Relaxed structures: R32 Ni3Se2(01-12) on R-3m B6P(10-11)

2 cells of Ni3Se2(01-12) on 2 of B6P(10-11), with [2-1-10] along [1-210]; the film is strained by +2.6% and +0.2% in the plane and −1.2% along its normal. The learned potential PET-MAD placed the film on the substrate, for up to three pairs of terminations. DFT then relaxed up to 6 Å on each side of the interface, with the rest of the substrate held and the rest of the film rigid, and the same atoms of each slab alone.

The interface (96 B, 24 Ni, 16 P and 16 Se atoms), relaxed in r2SCAN+rVV10:
152
Lattice="-3.4073 4.905 0 -7.0609 -4.905 0 0 0 44.8" pbc="T T F"
P -6.013 -0.545 7.181
P -4.186 4.36 7.181
B -8.741 -2.436 7.97
B -3.507 -2.436 7.97
B -8.269 1.526 8.027
B -3.035 1.526 8.027
B -5.042 -1.701 8.379
B -6.76 0.77 8.378
B -1.526 0.77 8.378
B -3.215 3.204 8.379
B -5.945 -2.987 9.323
B -7.638 -2.868 9.252
B -8.76 -1.252 9.252
B -3.526 -1.252 9.252
B -8.285 0.376 9.324
B -3.051 0.376 9.324
B -4.118 1.918 9.323
B -5.811 2.037 9.252
B -4.987 -1.753 10.158
B -6.792 0.843 10.157
B -1.558 0.843 10.157
B -3.161 3.152 10.158
B -8.653 -2.376 10.621
B -3.419 -2.375 10.621
B -4.878 -3.388 10.806
B -3.051 1.517 10.806
P -5.971 -0.512 11.211
P -0.737 -0.512 11.211
P -7.657 -1.683 12.098
P -2.422 -1.683 12.098
B -5.337 -3.707 12.469
B -3.51 1.198 12.469
B -6.808 -4.729 12.677
B -4.981 0.176 12.677
B -6.832 -3.048 13.145
B -8.648 -0.434 13.145
B -3.414 -0.434 13.145
B -5.005 1.857 13.145
B -5.337 -2.566 13.957
B -7.674 0.799 13.957
B -2.44 0.799 13.957
B -3.51 2.339 13.957
B -4.885 -0.899 14.078
B -5.955 0.641 14.078
B -0.721 0.641 14.078
B -3.058 4.006 14.078
B -6.808 -3.031 14.89
B -8.624 -0.417 14.89
B -3.39 -0.417 14.89
B -4.981 1.874 14.89
B -5.241 -3.641 15.358
B -3.414 1.264 15.358
B -6.712 -4.663 15.566
B -4.885 0.242 15.566
P -7.799 -1.782 15.938
P -2.565 -1.782 15.938
P -4.249 -2.952 16.835
P -2.422 1.953 16.835
B -5.337 -0.071 17.207
B -0.103 -0.071 17.207
B -6.808 -1.093 17.415
B -1.574 -1.093 17.415
B -5.241 -1.703 17.883
B -6.832 0.588 17.883
B -1.598 0.588 17.883
B -3.414 3.202 17.883
B -7.163 -3.835 18.695
B -9.501 -0.47 18.695
B -4.267 -0.47 18.695
B -5.337 1.07 18.695
B -6.712 -2.168 18.816
B -7.782 -0.628 18.816
B -2.548 -0.628 18.816
B -4.885 2.737 18.816
B -5.216 -1.686 19.628
B -6.808 0.605 19.628
B -1.574 0.605 19.628
B -3.39 3.219 19.628
B -5.241 -0.005 20.096
B -0.007 -0.005 20.096
B -6.712 -1.027 20.304
B -1.478 -1.027 20.304
P -7.796 1.855 20.673
P -2.566 1.855 20.668
P -9.476 0.68 21.566
P -4.248 0.685 21.578
B -7.168 -1.345 21.949
B -5.34 3.561 21.963
B -8.632 -2.361 22.132
B -6.812 2.539 22.155
B -7.061 -2.984 22.607
B -8.664 -0.678 22.63
B -3.425 -0.681 22.631
B -5.244 1.935 22.62
B -6.114 -1.751 23.431
B -4.397 -1.894 23.54
B -7.175 -0.218 23.451
B -1.929 -0.22 23.47
B -6.714 1.443 23.542
B -1.46 1.437 23.493
B -2.568 3.023 23.514
B -4.286 3.169 23.474
B -7.029 -3.004 24.367
B -8.662 -0.655 24.408
B -3.402 -0.681 24.376
B -5.233 1.948 24.376
B -7.101 -1.32 24.836
B -8.584 -2.353 24.871
B -3.401 -2.352 24.996
B -1.845 -1.27 24.961
P -4.322 0.649 25.398
P -9.545 0.623 25.56
Se -5.901 -0.857 26.418
Ni -4.644 -2.849 26.536
Ni -0.928 -0.307 26.516
Se -2.334 1.589 26.455
Ni -5.433 2.25 26.652
Ni -9.338 0.313 27.765
Ni -6.812 0.514 28.03
Ni -3.313 2.912 28.049
Se -4.678 -2.59 28.883
Se -8.158 -1.356 28.916
Se -1.132 -0.151 28.884
Se -4.694 1.176 28.873
Ni -6.904 -3.182 29.613
Ni -3.385 -0.681 29.599
Ni -8.189 0.47 30.317
Ni -4.662 2.97 30.354
Ni -5.159 -1.965 31.076
Ni -1.631 0.509 31.08
Se -6.401 -0.065 31.739
Se -2.87 2.388 31.739
Se -6.516 -3.778 31.834
Se -2.986 -1.326 31.834
Ni -8.6 -0.704 32.525
Ni -5.069 1.748 32.525
Ni -6.458 -1.895 33.251
Ni -2.927 0.557 33.251
Ni -6.855 0.53 33.963
Ni -3.325 2.982 33.963
Se -4.655 -2.465 34.624
Se -1.125 -0.013 34.624
Se -8.232 -1.347 34.758
Se -4.702 1.106 34.758
Ni -6.871 -3.05 35.45
Ni -3.34 -0.597 35.45
Ni -8.274 0.512 35.977
Ni -4.743 2.965 35.977
Ni -4.774 -2.119 36.858
Ni -1.243 0.333 36.858
Se -6.302 -3.697 37.642
Se -2.772 -1.244 37.642

The strained slab of R32 Ni3Se2(01-12) alone (24 Ni and 16 Se atoms), relaxed in r2SCAN+rVV10:
40
Lattice="-3.4073 4.905 0 -7.0609 -4.905 0 0 0 25.6" pbc="T T F"
Se -6.499 -0.285 6.981
Se -2.968 2.167 6.981
Ni -8.565 -1.083 7.744
Ni -5.034 1.37 7.744
Ni -6.431 -1.889 8.614
Ni -2.901 0.563 8.614
Ni -6.937 0.466 9.151
Ni -3.407 2.918 9.151
Se -4.668 -2.544 9.819
Se -1.138 -0.091 9.819
Se -8.296 -1.374 9.985
Se -4.765 1.079 9.985
Ni -6.921 -3.177 10.636
Ni -3.39 -0.725 10.636
Ni -8.19 0.517 11.338
Ni -4.66 2.97 11.338
Ni -5.154 -1.968 12.058
Ni -1.624 0.484 12.058
Se -6.515 -3.802 12.847
Se -2.985 -1.35 12.847
Se -6.399 -0.089 12.752
Se -2.869 2.364 12.752
Ni -8.599 -0.729 13.538
Ni -5.068 1.724 13.538
Ni -6.456 -1.919 14.264
Ni -2.926 0.533 14.264
Ni -6.854 0.506 14.976
Ni -3.323 2.958 14.976
Se -4.654 -2.489 15.637
Se -1.123 -0.037 15.637
Se -8.231 -1.371 15.772
Se -4.701 1.081 15.772
Ni -6.87 -3.074 16.463
Ni -3.339 -0.621 16.463
Ni -8.272 0.488 16.991
Ni -4.742 2.94 16.991
Ni -4.772 -2.143 17.871
Ni -1.242 0.309 17.871
Se -6.301 -3.721 18.655
Se -2.77 -1.269 18.655
